Relaxed point defects in HgBe7Te8 (Pm)

Each is one defect in a periodic cell, named by the atoms that it adds and removes. Nearby atoms may have rearranged, and its site needn't be the most stable one. Unless it was free, the lattice is the bulk crystal's, which may come from another functional.

One interstitial H atom (Be28HHg4Te32, charge +1), loosely relaxed in r2SCAN:
65
Lattice="7.0732 -8.1144 0.0038 7.0732 8.1144 0.0038 -2.3476 0 13.4175" pbc="T T T"
Be 3.557 -1.986 0.012
Be 10.66 2.058 0.014
Hg 7.106 -4.174 0.203
Hg 7.104 7.987 0.166
Hg 7.283 4.066 0.261
Hg 7.417 -0.432 0.37
Te 3.544 -2.014 2.537
Te 10.621 -2.009 2.535
Te 3.53 2.049 2.519
Te 10.618 2.044 2.539
Te 7.071 -4.042 2.909
Te 0.003 0.009 2.88
Te 7.074 4.063 2.94
Te 7.068 0.013 2.982
Be 2.411 0.011 3.445
Be 5.841 -6.079 3.529
Be 9.488 -4.037 3.451
Be 9.511 0.016 3.485
Be 5.805 2.054 3.532
Be 9.501 4.067 3.472
Be 5.841 6.111 3.537
Be 5.823 -2.032 3.565
Te 9.475 -4.044 5.91
Te 2.399 0.016 5.907
Te 9.488 0.011 5.94
Te 9.481 4.073 5.929
Te 5.871 -6.08 5.97
Te 5.868 -2.026 5.999
Te 5.872 2.036 5.973
Te 5.88 6.1 5.974
Be 1.196 -2.014 6.685
Be 8.267 -2.021 6.69
Be 1.183 2.041 6.667
Be 8.269 2.041 6.685
Be 4.729 -4.058 6.794
Be 4.719 0.009 6.782
Be 11.812 0.008 6.799
Be 4.73 4.073 6.761
Te 1.192 -2.004 9.142
Te 8.26 -2.013 9.143
Te 8.263 2.047 9.136
Te 1.167 2.052 9.116
Te 4.736 -4.042 9.236
Te 4.733 0.032 9.234
Te 11.815 0.011 9.243
Te 4.754 4.086 9.202
Be 3.53 -2.01 9.944
Be 10.601 -2.024 9.946
Be 3.505 2.084 9.866
Be 7.108 -4.036 9.99
Be 0.045 0.018 9.993
Be 7.116 0.018 9.96
Be 10.599 2.038 9.957
Be 7.128 4.075 9.973
H 3.453 0.382 12.333
Te 3.335 2.076 12.319
Te 3.375 -6.164 12.374
Te 3.363 -2.072 12.383
Te 7.353 0.03 12.449
Te 3.367 5.931 12.371
Te 7.247 -4.015 12.48
Te 0.202 0.024 12.481
Te 7.348 4.077 12.46
Be 8.301 -2.024 13.42
Be 1.15 2.077 13.404

One interstitial H atom (Be28HHg4Te32, charge -1), loosely relaxed in r2SCAN:
65
Lattice="7.0732 -8.1144 0.0038 7.0732 8.1144 0.0038 -2.3476 0 13.4175" pbc="T T T"
Be 10.679 -2.025 0.089
Hg 0.098 -0.003 0.147
Hg 7.146 -4.055 0.166
Hg 7.146 -0.031 0.169
Hg 7.167 4.032 0.15
Te 3.613 -2.027 2.518
Te 3.61 2.028 2.529
Te 10.684 2.036 2.532
Te 10.69 -2.025 2.59
Te 7.137 -4.055 2.897
Te 0.069 0.002 2.882
Te 7.135 0.003 2.898
Te 7.141 4.058 2.885
Be 2.483 -0.006 3.442
Be 9.555 4.065 3.446
Be 5.907 -6.086 3.545
Be 9.553 -4.066 3.47
Be 5.908 -2.028 3.537
Be 9.551 0.013 3.47
Be 5.906 2.03 3.546
Be 5.916 6.087 3.547
Te 9.531 -4.071 5.922
Te 2.468 -0.008 5.895
Te 9.529 0.019 5.922
Te 9.54 4.073 5.899
Te 5.938 -6.088 5.986
Te 5.943 -2.027 5.975
Te 5.939 2.034 5.987
Te 5.933 6.087 5.979
Be 1.248 -2.026 6.686
Be 8.328 -2.028 6.671
Be 1.264 1.994 6.741
Be 8.338 2.066 6.747
Be 4.789 -4.051 6.784
Be 4.79 -0.006 6.785
Be 11.853 0.002 6.801
Be 4.781 4.055 6.798
Te 1.154 -2.026 9.126
Te 8.412 -2.021 9.093
Te 1.232 2.019 9.14
Te 8.304 2.043 9.147
Te 4.712 -4.019 9.214
Te 4.711 -0.041 9.214
Te 11.861 0.02 9.24
Te 4.786 4.038 9.237
Be 3.441 -2.031 9.9
Be 0.113 0.034 9.942
Be 3.517 1.999 9.929
Be 10.59 2.054 9.932
Be 7.185 4.026 9.947
Be 3.612 6.085 9.982
Be 6.724 -3.216 10.365
Be 6.718 -0.84 10.368
H 6.115 -2.028 10.916
Te 3.371 -2.032 12.347
Te 3.402 -6.092 12.364
Te 3.405 2.005 12.364
Te 3.392 6.076 12.399
Te 0.257 0.002 12.461
Te 7.328 4.065 12.466
Te 7.342 -4.04 12.584
Te 7.343 -0.012 12.583
Be 1.244 -2.023 13.395
Be 1.267 2.006 13.395
Be 8.338 2.062 13.398

One interstitial H atom (Be28HHg4Te32, atomic moments summing to 0.7 μB), loosely relaxed in r2SCAN:
65
Lattice="7.0732 -8.1144 0.0038 7.0732 8.1144 0.0038 -2.3476 0 13.4175" pbc="T T T"
Be 3.596 -2.029 0.002
Be 3.62 1.998 0.001
Be 10.693 2.059 0.005
Be 10.688 -2.029 0.109
Hg 7.185 -4.045 0.192
Hg 0.131 0.009 0.174
Hg 7.185 -0.021 0.194
Hg 7.204 4.041 0.176
Te 3.608 -2.028 2.522
Te 3.607 2.026 2.531
Te 10.681 2.034 2.536
Te 10.688 -2.027 2.593
Te 7.133 -4.059 2.905
Te 0.065 0.001 2.887
Te 7.133 0.002 2.908
Te 7.137 4.056 2.89
Be 2.481 -0.006 3.446
Be 5.898 -6.088 3.548
Be 9.552 -4.069 3.471
Be 5.899 -2.03 3.537
Be 9.552 0.011 3.471
Be 5.897 2.03 3.55
Be 9.553 4.063 3.45
Be 5.909 6.085 3.549
Te 9.53 -4.072 5.919
Te 2.464 -0.01 5.896
Te 9.53 0.018 5.918
Te 9.537 4.07 5.9
Te 5.933 -6.087 5.987
Te 5.939 -2.027 5.973
Te 5.933 2.032 5.989
Te 5.926 6.087 5.979
Be 1.244 -2.029 6.675
Be 8.328 -2.029 6.654
Be 1.26 1.996 6.73
Be 8.333 2.06 6.735
Be 4.783 -4.051 6.778
Be 4.783 -0.007 6.778
Be 11.849 0.003 6.797
Be 4.776 4.054 6.793
Te 1.146 -2.027 9.118
Te 8.408 -2.026 9.078
Te 1.214 2.019 9.135
Te 8.287 2.04 9.14
Te 4.705 -4.019 9.217
Te 4.706 -0.038 9.215
Te 11.857 0.021 9.244
Te 4.782 4.037 9.24
Be 3.426 -2.028 9.885
Be 0.105 0.032 9.939
Be 3.498 2.003 9.911
Be 10.571 2.052 9.915
Be 7.176 4.026 9.942
Be 3.599 6.086 9.966
Be 6.722 -3.214 10.353
Be 6.722 -0.839 10.354
H 6.12 -2.027 10.913
Te 3.378 -2.031 12.344
Te 3.411 -6.074 12.36
Te 3.412 2.015 12.36
Te 3.402 6.084 12.398
Te 0.265 -0.004 12.456
Te 7.341 4.063 12.458
Te 7.361 -4.042 12.568
Te 7.361 -0.014 12.569
